Relaxed structures from a DFT study of P substituting for Si at the (131) twin boundary in C54 TiSi2

They can include metastable forms and reference structures, such as a clean host or a free molecule. Learned potentials proposed many of the starting structures, and made any amorphous part.

A periodic cell (PSi95Ti48), relaxed in r2SCAN with the first 24 atoms held:
144
Lattice="6.2638 7.4844 0 -3.5063 7.4844 0 0 0 27.4326" pbc="T T T"
Ti 1.402 2.964 0.413
Si 0.336 5.353 0.404
Si -0.906 8.06 0.448
Si 3.979 8.061 0.448
Ti 2.78 10.448 0.413
Si 1.715 12.837 0.404
Si 0.205 0.773 0.925
Si 1.583 8.257 0.925
Ti -2.142 5.871 0.962
Ti 2.743 5.87 0.962
Si -1.057 3.393 1.124
Si 0.322 10.877 1.124
Si 1.327 4.375 25.55
Ti 0.109 6.912 25.626
Ti 4.994 6.912 25.626
Si 2.706 11.86 25.55
Si -0.995 9.371 25.68
Si 3.89 9.371 25.68
Si -2.344 6.435 25.895
Si 2.541 6.435 25.895
Si 0.037 1.687 26.008
Si 1.417 9.171 26.008
Ti -1.098 4.062 26.09
Ti 0.281 11.545 26.09
Ti 0.25 6.975 2.623
Ti 5.136 6.975 2.623
Si 1.451 4.503 2.732
Si -0.924 9.433 2.665
Si 3.961 9.433 2.666
Si 2.83 11.989 2.732
Ti 0.148 2.378 3.23
Si -0.997 4.834 3.227
Si 3.888 4.835 3.225
Ti 1.527 9.863 3.229
Si -2.197 7.37 3.29
Si 2.688 7.371 3.29
Ti 2.603 3.525 4.985
Si 1.427 5.998 4.96
Si 0.273 8.524 5.002
Si 5.159 8.525 5.007
Ti 3.983 11.009 4.989
Si 2.806 13.486 4.962
Ti -1.016 6.391 5.532
Ti 3.867 6.39 5.531
Si -2.173 8.862 5.499
Si 2.711 8.862 5.497
Si 0.162 3.911 5.569
Si 1.541 11.395 5.559
Si -1.11 2.502 7.209
Si 0.269 9.995 7.204
Si -2.273 5.054 7.295
Si 2.607 5.054 7.292
Ti -3.438 7.521 7.259
Ti 1.445 7.52 7.252
Ti 1.327 2.911 7.818
Si 0.16 5.398 7.802
Si -0.997 7.91 7.848
Ti 2.716 10.398 7.811
Si 1.541 12.88 7.787
Si 3.885 7.909 7.855
Si 0.032 1.557 9.54
Ti -1.114 4.033 9.519
Si -2.255 6.525 9.53
Si 2.605 6.532 9.533
Si 1.424 9.053 9.493
Ti 0.27 11.534 9.512
Si -1.037 9.424 10.007
Si 1.329 4.439 10.108
Si 3.85 9.389 10.06
Si 2.722 11.925 10.095
Ti 0.17 6.945 10.213
Ti 5.052 6.902 10.158
Si 0.06 3.11 11.802
Si 1.43 10.624 11.772
Ti -2.144 8.071 11.876
Ti 2.621 8.06 11.902
Si -1.123 5.576 11.969
Si 3.757 5.602 11.966
Si 5.137 8.534 12.22
P 0.258 8.638 12.243
Si 1.354 5.767 12.322
Si 2.734 13.298 12.303
Ti 2.49 3.399 12.367
Ti 3.854 10.896 12.376
Si 1.003 2.081 14.1
Ti -0.035 4.486 14.133
Si 2.412 9.62 14.145
Ti 1.347 11.992 14.119
Si -1.272 6.869 14.183
Si 3.64 6.891 14.161
Si 1.139 6.654 14.695
Ti -0.01 9.05 14.674
Ti 4.87 9.079 14.716
Si 2.525 14.168 14.687
Si 2.426 4.037 14.841
Si 3.801 11.562 14.848
Ti 2.492 7.981 16.334
Si -1.217 5.52 16.402
Si 3.668 5.516 16.372
Ti -2.396 7.975 16.363
Si 1.285 10.452 16.443
Si -0.088 2.962 16.462
Ti 1.22 5.09 16.951
Si 0.056 7.586 17.021
Si 4.936 7.579 17.027
Si -1.146 10.118 16.953
Si 3.737 10.126 16.957
Ti 2.593 12.576 16.962
Si -0.053 1.48 18.69
Ti -1.23 3.954 18.713
Si -2.406 6.435 18.738
Si 2.478 6.438 18.726
Si 1.329 8.967 18.685
Ti 0.149 11.439 18.705
Si 0.044 6.1 19.23
Si 4.926 6.102 19.231
Si 1.213 3.572 19.291
Ti -1.112 8.576 19.258
Ti 3.77 8.576 19.264
Si 2.59 11.056 19.295
Si 2.495 4.98 20.93
Si 3.873 12.464 20.934
Ti 1.317 7.449 20.982
Ti 6.201 7.449 20.986
Si 0.153 9.924 21.014
Si 5.039 9.922 21.018
Si 1.224 2.095 21.52
Si 2.602 9.58 21.521
Ti 0.055 4.581 21.553
Si -1.122 7.059 21.587
Si 3.761 7.058 21.588
Ti 1.433 12.065 21.553
Ti 2.498 3.453 23.244
Si 0.153 8.457 23.248
Si 5.037 8.456 23.249
Ti 3.877 10.937 23.246
Si 1.347 5.941 23.276
Si 2.726 13.425 23.278
Si 0.053 3.068 23.839
Si -1.084 5.584 23.775
Si 3.8 5.584 23.776
Si 1.432 10.552 23.839
Ti -2.283 8.081 23.869
Ti 2.601 8.081 23.869

A periodic cell (PSi95Ti48), relaxed in r2SCAN with the first 24 atoms held:
144
Lattice="6.2638 7.4844 0 -3.5063 7.4844 0 0 0 27.4326" pbc="T T T"
Ti 1.402 2.964 0.413
Si 0.336 5.353 0.404
Si -0.906 8.06 0.448
Si 3.979 8.061 0.448
Ti 2.78 10.448 0.413
Si 1.715 12.837 0.404
Si 0.205 0.773 0.925
Si 1.583 8.257 0.925
Ti -2.142 5.871 0.962
Ti 2.743 5.87 0.962
Si -1.057 3.393 1.124
Si 0.322 10.877 1.124
Si 1.327 4.375 25.55
Ti 0.109 6.912 25.626
Ti 4.994 6.912 25.626
Si 2.706 11.86 25.55
Si -0.995 9.371 25.68
Si 3.89 9.371 25.68
Si -2.344 6.435 25.895
Si 2.541 6.435 25.895
Si 0.037 1.687 26.008
Si 1.417 9.171 26.008
Ti -1.098 4.062 26.09
Ti 0.281 11.545 26.09
Ti 0.248 6.974 2.624
Ti 5.133 6.974 2.624
Si 1.449 4.502 2.732
Si -0.926 9.432 2.667
Si 3.959 9.432 2.667
Si 2.828 11.987 2.732
Ti 0.147 2.377 3.233
Si -1 4.833 3.228
Si 3.885 4.833 3.228
Ti 1.525 9.861 3.233
Si -2.2 7.369 3.294
Si 2.685 7.369 3.294
Ti 2.6 3.522 4.99
Si 1.422 5.997 4.966
Si 0.269 8.524 5.011
Si 5.154 8.524 5.011
Ti 3.979 11.005 4.989
Si 2.801 13.481 4.965
Ti -1.022 6.387 5.535
Ti 3.863 6.387 5.535
Si -2.177 8.859 5.505
Si 2.707 8.859 5.505
Si 0.158 3.907 5.568
Si 1.537 11.391 5.568
Si -1.117 2.505 7.212
Si 0.262 9.99 7.213
Si -2.283 5.046 7.296
Si 2.602 5.048 7.297
Ti -3.446 7.519 7.264
Ti 1.439 7.52 7.265
Ti 1.324 2.907 7.829
Si 0.154 5.392 7.798
Ti 2.702 10.39 7.829
Si 1.534 12.876 7.798
Si -1.006 7.91 7.863
Si 3.88 7.911 7.863
Ti -1.117 4.039 9.524
Si -2.276 6.516 9.528
Si 2.609 6.522 9.527
Ti 0.261 11.526 9.523
Si 0.039 1.553 9.554
Si 1.415 9.039 9.555
Si 1.329 4.424 10.116
Si -1.033 9.4 10.057
Si 3.851 9.396 10.056
Si 2.707 11.909 10.119
Ti 0.159 6.903 10.163
Ti 5.047 6.903 10.161
Si 0.059 3.131 11.82
Si 1.428 10.612 11.821
Ti -2.219 8.06 11.878
Ti 2.663 8.077 11.9
Si -1.127 5.599 11.969
Si 3.756 5.616 11.959
Si 0.226 8.562 12.204
Si 5.123 8.561 12.197
Si 1.343 5.83 12.283
Si 2.724 13.292 12.303
Ti 2.472 3.451 12.403
Ti 3.857 10.912 12.376
Si 0.993 2.061 14.098
Ti 0.026 4.524 14.139
Si 2.392 9.614 14.116
Ti 1.322 12.003 14.137
Si -1.246 6.92 14.164
Si 3.653 6.919 14.162
Si 1.152 6.773 14.61
Ti -0.024 9.128 14.707
Ti 4.868 9.099 14.703
Si 2.539 14.195 14.663
P 2.439 4.002 14.837
Si 3.816 11.564 14.84
Ti 2.508 7.984 16.346
Si -1.197 5.529 16.381
Si 3.69 5.546 16.368
Ti -2.378 7.989 16.358
Si -0.081 2.951 16.485
Si 1.327 10.434 16.492
Ti 1.245 5.091 16.907
Si -1.13 10.131 16.944
Si 3.756 10.138 16.942
Ti 2.611 12.589 16.944
Si 0.068 7.591 17.017
Si 4.954 7.601 17.025
Si -0.044 1.49 18.687
Ti -1.221 3.958 18.708
Si -2.399 6.438 18.729
Si 2.481 6.436 18.723
Si 1.332 8.972 18.685
Ti 0.154 11.446 18.692
Si 0.049 6.105 19.22
Si 4.932 6.106 19.222
Si 1.223 3.579 19.288
Ti -1.107 8.572 19.263
Ti 3.776 8.578 19.258
Si 2.599 11.064 19.289
Si 2.502 4.983 20.926
Si 3.879 12.467 20.931
Ti 1.322 7.452 20.975
Ti 6.206 7.453 20.98
Si 0.158 9.929 21.012
Si 5.042 9.927 21.016
Si 1.227 2.099 21.516
Ti 0.061 4.584 21.546
Si 2.606 9.583 21.519
Ti 1.44 12.069 21.549
Si -1.118 7.061 21.583
Si 3.766 7.061 21.585
Ti 2.501 3.455 23.242
Si 0.155 8.458 23.245
Si 5.04 8.458 23.248
Ti 3.879 10.938 23.245
Si 1.35 5.942 23.274
Si 2.729 13.427 23.275
Si 0.056 3.069 23.837
Si -1.082 5.584 23.774
Si 3.803 5.585 23.774
Si 1.434 10.554 23.837
Ti -2.281 8.082 23.868
Ti 2.603 8.082 23.868

A periodic cell (PSi95Ti48), relaxed in r2SCAN with the first 24 atoms held:
144
Lattice="6.2638 7.4844 0 -3.5063 7.4844 0 0 0 27.4326" pbc="T T T"
Ti 1.402 2.964 0.413
Si 0.336 5.353 0.404
Si -0.906 8.06 0.448
Si 3.979 8.061 0.448
Ti 2.78 10.448 0.413
Si 1.715 12.837 0.404
Si 0.205 0.773 0.925
Si 1.583 8.257 0.925
Ti -2.142 5.871 0.962
Ti 2.743 5.87 0.962
Si -1.057 3.393 1.124
Si 0.322 10.877 1.124
Si 1.327 4.375 25.55
Ti 0.109 6.912 25.626
Ti 4.994 6.912 25.626
Si 2.706 11.86 25.55
Si -0.995 9.371 25.68
Si 3.89 9.371 25.68
Si -2.344 6.435 25.895
Si 2.541 6.435 25.895
Si 0.037 1.687 26.008
Si 1.417 9.171 26.008
Ti -1.098 4.062 26.09
Ti 0.281 11.545 26.09
Ti 0.245 6.971 2.623
Ti 5.13 6.971 2.623
Si 1.446 4.499 2.73
Si -0.929 9.429 2.665
Si 3.956 9.429 2.664
Si 2.825 11.983 2.73
Ti 0.143 2.373 3.232
Si -1.004 4.828 3.229
Si 3.881 4.829 3.229
Ti 1.522 9.857 3.232
Si -2.203 7.365 3.294
Si 2.682 7.365 3.293
Ti 2.593 3.513 4.986
Si 1.415 5.989 4.963
Si 0.261 8.517 5.008
Si 5.147 8.515 5.007
Ti 3.972 10.998 4.987
Si 2.794 13.472 4.964
Ti -1.029 6.379 5.535
Ti 3.856 6.378 5.533
Si 2.7 8.85 5.502
Si -2.186 8.851 5.505
Si 0.151 3.898 5.566
Si 1.529 11.382 5.567
Si -1.127 2.494 7.208
Si 0.25 9.978 7.209
Si -2.293 5.037 7.296
Si 2.593 5.034 7.291
Ti -3.456 7.509 7.265
Ti 1.429 7.509 7.262
Ti 1.312 2.892 7.829
Si 0.146 5.38 7.793
Ti 2.69 10.378 7.824
Si 1.522 12.862 7.795
Si -1.015 7.901 7.867
Si 3.869 7.899 7.855
Ti -1.13 4.027 9.516
Si -2.288 6.506 9.528
Si 2.598 6.51 9.524
Si 1.395 9.025 9.549
Ti 0.249 11.507 9.522
Si 0.021 1.537 9.556
Si 3.828 9.383 10.045
Si 1.32 4.422 10.101
Ti 0.15 6.885 10.149
Ti 5.031 6.88 10.147
Si -1.056 9.377 10.067
Si 2.693 11.895 10.117
Si 0.027 3.136 11.762
Si 1.42 10.589 11.825
Ti 2.639 8.052 11.888
Si -1.139 5.606 11.963
Si 3.748 5.596 11.963
Ti -2.251 8.08 11.959
Si 0.216 8.528 12.182
Si 5.076 8.545 12.152
Si 1.338 5.799 12.284
Si 2.715 13.281 12.287
Ti 2.454 3.417 12.388
Ti 3.849 10.906 12.371
P 1.067 2.151 14.092
Ti 0.005 4.489 14.123
Si 2.429 9.593 14.115
Ti 1.362 11.997 14.128
Si -1.207 6.874 14.165
Si 3.673 6.929 14.162
Si 1.186 6.715 14.64
Si 2.56 14.173 14.642
Ti -0.018 9.098 14.688
Ti 4.98 9.113 14.672
Si 3.83 11.562 14.838
Si 2.452 4.106 14.869
Ti -2.364 8.03 16.307
Ti 2.521 7.998 16.348
Si -1.19 5.545 16.387
Si 3.704 5.555 16.392
Si 1.318 10.465 16.449
Si -0.077 3.002 16.517
Ti 2.628 12.594 16.945
Ti 1.249 5.119 16.952
Si 0.077 7.611 17.012
Si 4.977 7.612 17.01
Si 3.759 10.142 16.955
Si -1.111 10.155 16.977
Si -0.026 1.497 18.693
Ti -1.21 3.972 18.711
Si -2.384 6.454 18.73
Si 2.503 6.455 18.733
Si 1.348 8.98 18.688
Ti 0.174 11.46 18.712
Si 0.063 6.122 19.223
Si 4.952 6.122 19.223
Si 1.236 3.589 19.293
Ti -1.091 8.591 19.261
Ti 3.794 8.59 19.254
Si 2.612 11.069 19.289
Si 2.51 4.994 20.933
Si 3.889 12.478 20.929
Ti 1.331 7.462 20.983
Ti 6.217 7.462 20.983
Si 0.168 9.937 21.017
Si 5.052 9.936 21.017
Si 1.237 2.105 21.521
Ti 0.07 4.593 21.55
Si 2.616 9.59 21.517
Ti 1.449 12.078 21.549
Si -1.109 7.07 21.585
Si 3.776 7.072 21.584
Ti 2.506 3.46 23.245
Si 0.16 8.463 23.249
Ti 3.884 10.944 23.244
Si 1.355 5.948 23.278
Si 5.045 8.462 23.25
Si 2.733 13.432 23.276
Si 0.06 3.073 23.837
Si -1.078 5.588 23.773
Si 3.807 5.589 23.773
Si 1.439 10.557 23.837
Ti -2.277 8.086 23.868
Ti 2.608 8.086 23.867

A periodic cell (PSi95Ti48), relaxed in r2SCAN with the first 24 atoms held:
144
Lattice="6.2638 7.4844 0 -3.5063 7.4844 0 0 0 27.4326" pbc="T T T"
Ti 1.402 2.964 0.413
Si 0.336 5.353 0.404
Si -0.906 8.06 0.448
Si 3.979 8.061 0.448
Ti 2.78 10.448 0.413
Si 1.715 12.837 0.404
Si 0.205 0.773 0.925
Si 1.583 8.257 0.925
Ti -2.142 5.871 0.962
Ti 2.743 5.87 0.962
Si -1.057 3.393 1.124
Si 0.322 10.877 1.124
Si 1.327 4.375 25.55
Ti 0.109 6.912 25.626
Ti 4.994 6.912 25.626
Si 2.706 11.86 25.55
Si -0.995 9.371 25.68
Si 3.89 9.371 25.68
Si -2.344 6.435 25.895
Si 2.541 6.435 25.895
Si 0.037 1.687 26.008
Si 1.417 9.171 26.008
Ti -1.098 4.062 26.09
Ti 0.281 11.545 26.09
Ti 0.252 6.976 2.624
Ti 5.137 6.976 2.624
Si 1.453 4.504 2.732
Si -0.922 9.434 2.667
Si 3.963 9.434 2.667
Si 2.832 11.989 2.732
Ti 0.151 2.379 3.23
Si -0.995 4.835 3.225
Si 3.89 4.835 3.226
Ti 1.53 9.864 3.23
Si -2.195 7.371 3.291
Si 2.69 7.371 3.292
Ti 2.608 3.526 4.989
Si 1.431 6.002 4.964
Si 0.277 8.529 5.01
Si 5.162 8.528 5.008
Ti 3.986 11.01 4.987
Si 2.809 13.485 4.963
Ti -1.014 6.393 5.531
Ti 3.872 6.393 5.532
Si -2.169 8.864 5.5
Si 2.716 8.864 5.501
Si 0.166 3.912 5.563
Si 1.545 11.396 5.564
Si -1.105 2.511 7.207
Si 0.276 9.997 7.21
Si -2.271 5.053 7.291
Si 2.615 5.054 7.296
Ti -3.434 7.525 7.259
Ti 1.452 7.526 7.261
Ti 1.337 2.914 7.821
Si 0.168 5.4 7.791
Ti 2.716 10.399 7.826
Si 1.547 12.884 7.795
Si -0.993 7.918 7.856
Si 3.893 7.918 7.857
Si 0.052 1.562 9.543
Ti -1.102 4.05 9.514
Si -2.259 6.529 9.522
Si 2.628 6.532 9.528
Ti 0.279 11.536 9.523
Si 1.433 9.046 9.551
Si -1.013 9.409 10.045
Si 1.346 4.441 10.111
Si 3.868 9.408 10.051
Si 2.726 11.923 10.117
Ti 0.178 6.909 10.158
Ti 5.065 6.91 10.159
Si 0.074 3.146 11.793
Si 1.454 10.62 11.815
Ti -2.187 8.083 11.867
Ti 2.701 8.073 11.894
Si -1.112 5.612 11.964
Si 3.783 5.609 11.979
Si 0.264 8.564 12.194
Si 5.153 8.584 12.179
Si 1.369 5.819 12.308
Si 2.75 13.313 12.3
Ti 2.498 3.434 12.368
Ti 3.875 10.921 12.381
Si 1.018 2.123 14.068
Ti -0.029 4.512 14.118
Si -1.249 6.891 14.141
Si 2.399 9.583 14.098
Si 3.611 6.882 14.179
Ti 1.378 12.022 14.15
Si 1.137 6.688 14.682
Ti 4.893 9.031 14.698
Ti -0.021 9.075 14.696
P 2.503 14.156 14.698
Si 2.429 4.059 14.847
Si 3.833 11.493 14.856
Ti -2.425 7.951 16.321
Si -0.091 2.957 16.439
Si -1.21 5.516 16.375
Si 3.643 5.516 16.413
Ti 2.484 7.978 16.352
Si 1.29 10.45 16.451
Si -1.155 10.108 16.943
Ti 2.592 12.595 16.92
Ti 1.21 5.087 16.956
Si 0.041 7.583 17.023
Si 3.733 10.117 16.96
Si 4.91 7.591 17.065
Si -0.057 1.486 18.695
Ti -1.233 3.952 18.701
Si -2.415 6.432 18.721
Si 2.469 6.432 18.735
Si 1.318 8.966 18.684
Ti 0.139 11.43 18.708
Si 0.033 6.101 19.228
Si 4.92 6.091 19.235
Si 1.206 3.572 19.29
Ti -1.121 8.572 19.26
Ti 3.764 8.575 19.263
Si 2.585 11.058 19.29
Si 2.49 4.977 20.932
Si 3.869 12.463 20.928
Ti 1.311 7.447 20.982
Ti 6.197 7.446 20.979
Si 0.148 9.92 21.014
Si 5.035 9.923 21.015
Si 1.219 2.093 21.522
Si 2.598 9.579 21.518
Ti 0.051 4.58 21.551
Si -1.128 7.057 21.587
Si 3.758 7.056 21.589
Ti 1.43 12.063 21.552
Ti 2.496 3.451 23.244
Si 0.15 8.455 23.249
Si 5.035 8.456 23.247
Ti 3.875 10.937 23.243
Si 1.344 5.94 23.277
Si 2.723 13.424 23.275
Si 0.051 3.068 23.839
Si -1.087 5.583 23.775
Si 3.798 5.582 23.776
Si 1.43 10.552 23.839
Ti -2.286 8.08 23.869
Ti 2.599 8.081 23.868

A periodic cell (PSi95Ti48), relaxed in r2SCAN with the first 24 atoms held:
144
Lattice="6.2638 7.4844 0 -3.5063 7.4844 0 0 0 27.4326" pbc="T T T"
Ti 1.402 2.964 0.413
Si 0.336 5.353 0.404
Si -0.906 8.06 0.448
Si 3.979 8.061 0.448
Ti 2.78 10.448 0.413
Si 1.715 12.837 0.404
Si 0.205 0.773 0.925
Si 1.583 8.257 0.925
Ti -2.142 5.871 0.962
Ti 2.743 5.87 0.962
Si -1.057 3.393 1.124
Si 0.322 10.877 1.124
Si 1.327 4.375 25.55
Ti 0.109 6.912 25.626
Ti 4.994 6.912 25.626
Si 2.706 11.86 25.55
Si -0.995 9.371 25.68
Si 3.89 9.371 25.68
Si -2.344 6.435 25.895
Si 2.541 6.435 25.895
Si 0.037 1.687 26.008
Si 1.417 9.171 26.008
Ti -1.098 4.062 26.09
Ti 0.281 11.545 26.09
Ti 0.249 6.973 2.623
Ti 5.134 6.973 2.623
Si 1.45 4.5 2.731
Si -0.925 9.431 2.667
Si 3.96 9.431 2.667
Si 2.829 11.985 2.731
Ti 0.147 2.375 3.232
Si -0.999 4.831 3.228
Si 3.886 4.831 3.228
Ti 1.526 9.859 3.232
Si -2.199 7.367 3.293
Si 2.686 7.367 3.293
Ti 2.601 3.518 4.988
Si 1.423 5.993 4.965
Si 0.27 8.52 5.01
Si 5.155 8.52 5.009
Ti 3.98 11.002 4.988
Si 2.802 13.477 4.964
Ti -1.021 6.384 5.534
Ti 3.864 6.384 5.534
Si -2.176 8.856 5.503
Si 2.709 8.856 5.503
Si 0.159 3.903 5.566
Si 1.538 11.387 5.567
Si -1.115 2.5 7.21
Si 0.264 9.984 7.211
Si -2.281 5.042 7.295
Si 2.604 5.042 7.294
Ti -3.443 7.514 7.262
Ti 1.441 7.515 7.262
Ti 1.326 2.901 7.826
Si 0.157 5.387 7.797
Ti 2.704 10.386 7.826
Si 1.536 12.871 7.796
Si -1.003 7.905 7.861
Si 3.882 7.906 7.86
Ti -1.115 4.034 9.52
Si -2.273 6.513 9.526
Si 2.611 6.514 9.526
Ti 0.265 11.518 9.521
Si 0.042 1.546 9.55
Si 1.421 9.031 9.551
Si 1.331 4.42 10.115
Si -1.027 9.391 10.058
Si 3.855 9.392 10.054
Si 2.711 11.905 10.119
Ti 0.163 6.897 10.16
Ti 5.048 6.895 10.157
Si 0.058 3.122 11.815
Si 1.437 10.598 11.815
Ti -2.219 8.054 11.881
Ti 2.669 8.053 11.885
Si -1.123 5.598 11.963
Si 3.764 5.595 11.961
Si 0.238 8.547 12.222
Si 5.121 8.55 12.194
Si 1.351 5.805 12.295
Si 2.73 13.29 12.301
Ti 2.485 3.422 12.378
Ti 3.859 10.909 12.381
Si 1.007 2.112 14.068
Ti -0.023 4.52 14.131
Si 2.389 9.594 14.095
Ti 1.357 12.006 14.132
Si -1.235 6.923 14.169
Si 3.657 6.913 14.159
Si 1.165 6.723 14.645
Ti -0.017 9.108 14.744
Ti 4.88 9.101 14.7
Si 2.557 14.208 14.664
Si 2.427 4.096 14.831
Si 3.808 11.561 14.847
Ti 2.51 8.001 16.343
Si -1.203 5.534 16.377
Si 3.688 5.57 16.354
Ti -2.344 8.04 16.365
Si -0.098 2.988 16.46
Si 1.338 10.458 16.452
P -1.127 10.179 16.895
Ti 1.245 5.081 16.955
Si 0.097 7.547 17.03
Si 4.966 7.605 17.025
Si 3.755 10.136 16.961
Ti 2.609 12.596 16.956
Si -0.057 1.499 18.697
Ti -1.228 3.97 18.707
Si 2.486 6.441 18.729
Si -2.399 6.453 18.735
Si 1.344 8.971 18.689
Ti 0.123 11.425 18.673
Si 0.046 6.117 19.231
Si 4.927 6.101 19.22
Ti -1.107 8.606 19.225
Si 1.194 3.595 19.344
Ti 3.776 8.582 19.259
Si 2.587 11.066 19.294
Si 2.502 4.993 20.939
Si 3.875 12.474 20.929
Ti 1.323 7.455 20.983
Ti 6.201 7.453 20.982
Si 0.153 9.927 21.008
Si 5.038 9.93 21.017
Si 1.224 2.095 21.521
Si 2.602 9.587 21.52
Ti 0.058 4.588 21.554
Si -1.12 7.069 21.583
Si 3.765 7.066 21.586
Ti 1.437 12.068 21.551
Ti 2.5 3.455 23.242
Si 0.154 8.46 23.247
Ti 3.878 10.941 23.244
Si 1.35 5.944 23.277
Si 5.039 8.459 23.251
Si 2.727 13.428 23.276
Si 0.055 3.071 23.839
Si -1.083 5.588 23.774
Si 3.803 5.585 23.776
Si 1.433 10.554 23.839
Ti -2.283 8.084 23.868
Ti 2.603 8.083 23.868

A periodic cell (PSi95Ti48), relaxed in r2SCAN with the first 24 atoms held:
144
Lattice="6.2638 7.4844 0 -3.5063 7.4844 0 0 0 27.4326" pbc="T T T"
Ti 1.402 2.964 0.413
Si 0.336 5.353 0.404
Si -0.906 8.06 0.448
Si 3.979 8.061 0.448
Ti 2.78 10.448 0.413
Si 1.715 12.837 0.404
Si 0.205 0.773 0.925
Si 1.583 8.257 0.925
Ti -2.142 5.871 0.962
Ti 2.743 5.87 0.962
Si -1.057 3.393 1.124
Si 0.322 10.877 1.124
Si 1.327 4.375 25.55
Ti 0.109 6.912 25.626
Ti 4.994 6.912 25.626
Si 2.706 11.86 25.55
Si -0.995 9.371 25.68
Si 3.89 9.371 25.68
Si -2.344 6.435 25.895
Si 2.541 6.435 25.895
Si 0.037 1.687 26.008
Si 1.417 9.171 26.008
Ti -1.098 4.062 26.09
Ti 0.281 11.545 26.09
Ti 0.25 6.973 2.623
Ti 5.136 6.973 2.623
Si 1.451 4.501 2.732
Si -0.924 9.431 2.667
Si 3.962 9.431 2.666
Si 2.831 11.985 2.731
Ti 0.149 2.376 3.231
Si -0.997 4.832 3.228
Si 3.888 4.832 3.227
Ti 1.528 9.86 3.23
Si -2.197 7.368 3.293
Si 2.688 7.367 3.292
Ti 2.604 3.519 4.986
Si 1.426 5.994 4.963
Si 0.273 8.521 5.008
Si 5.159 8.521 5.009
Ti 3.983 11.003 4.989
Si 2.806 13.479 4.964
Ti -1.017 6.386 5.534
Ti 3.868 6.384 5.53
Si -2.172 8.858 5.504
Si 2.713 8.856 5.5
Si 0.163 3.905 5.567
Si 1.541 11.388 5.563
Si -1.108 2.502 7.211
Si 0.268 9.985 7.21
Si -2.276 5.045 7.297
Si 2.608 5.042 7.29
Ti -3.438 7.516 7.262
Ti 1.445 7.516 7.259
Ti 1.331 2.903 7.829
Si 0.164 5.389 7.798
Ti 2.71 10.387 7.819
Si 1.54 12.872 7.791
Si -0.997 7.908 7.864
Si 3.885 7.904 7.852
Ti -1.108 4.037 9.52
Si -2.265 6.518 9.528
Si 2.615 6.511 9.517
Si 1.428 9.036 9.547
Ti 0.269 11.52 9.518
Si 0.051 1.546 9.553
Si 3.866 9.397 10.038
Si 1.338 4.422 10.12
Si -1.018 9.392 10.065
Si 2.717 11.91 10.111
Ti 0.172 6.903 10.168
Ti 5.051 6.893 10.155
Si 0.069 3.123 11.823
Ti 2.687 8.044 11.841
Si 1.442 10.598 11.795
Ti -2.211 8.063 11.896
Si -1.121 5.604 11.968
Si 3.767 5.587 11.961
Si 5.129 8.552 12.179
Si 1.356 5.807 12.306
Si 0.259 8.545 12.254
Si 2.73 13.288 12.305
Ti 2.493 3.419 12.386
Ti 3.869 10.912 12.36
Si 2.397 9.558 14.019
Si 1.026 2.116 14.112
Ti -0.03 4.524 14.13
Si 3.626 6.927 14.145
Si -1.234 6.936 14.168
Ti 1.345 11.979 14.156
Si 1.154 6.716 14.679
Ti 4.877 9.095 14.687
Si 2.525 14.189 14.656
Ti 0.017 9.134 14.769
Si 3.809 11.538 14.83
Si 2.402 4.087 14.852
Ti -2.391 7.996 16.342
Si -0.084 2.985 16.442
Si -1.227 5.531 16.362
Si 3.636 5.605 16.361
Ti 2.473 8.035 16.355
P 1.293 10.452 16.5
Si 3.769 10.142 16.938
Ti 2.564 12.558 16.936
Ti 1.216 5.108 16.962
Si 4.936 7.611 17.02
Si -1.175 10.15 16.957
Si 0.044 7.562 17.052
Si -0.052 1.496 18.689
Ti -1.229 3.966 18.704
Si -2.415 6.437 18.721
Si 2.479 6.441 18.741
Si 1.323 8.974 18.7
Ti 0.167 11.442 18.679
Si 0.039 6.113 19.231
Si 4.926 6.11 19.221
Si 1.22 3.584 19.297
Ti -1.117 8.581 19.258
Ti 3.77 8.587 19.256
Si 2.6 11.059 19.328
Si 2.498 4.988 20.931
Si 3.876 12.478 20.931
Ti 1.318 7.454 20.986
Ti 6.202 7.455 20.977
Si 0.151 9.931 21.015
Si 5.038 9.93 21.016
Si 1.222 2.1 21.518
Si 2.6 9.585 21.521
Ti 0.058 4.586 21.55
Si -1.123 7.067 21.588
Si 3.764 7.065 21.585
Ti 1.435 12.071 21.553
Ti 2.499 3.456 23.243
Si 0.153 8.46 23.25
Si 5.038 8.46 23.248
Ti 3.878 10.941 23.244
Si 1.349 5.943 23.276
Si 2.726 13.43 23.276
Si 0.054 3.071 23.839
Si -1.083 5.587 23.774
Si 3.802 5.585 23.775
Si 1.433 10.555 23.839
Ti -2.283 8.084 23.869
Ti 2.602 8.083 23.868
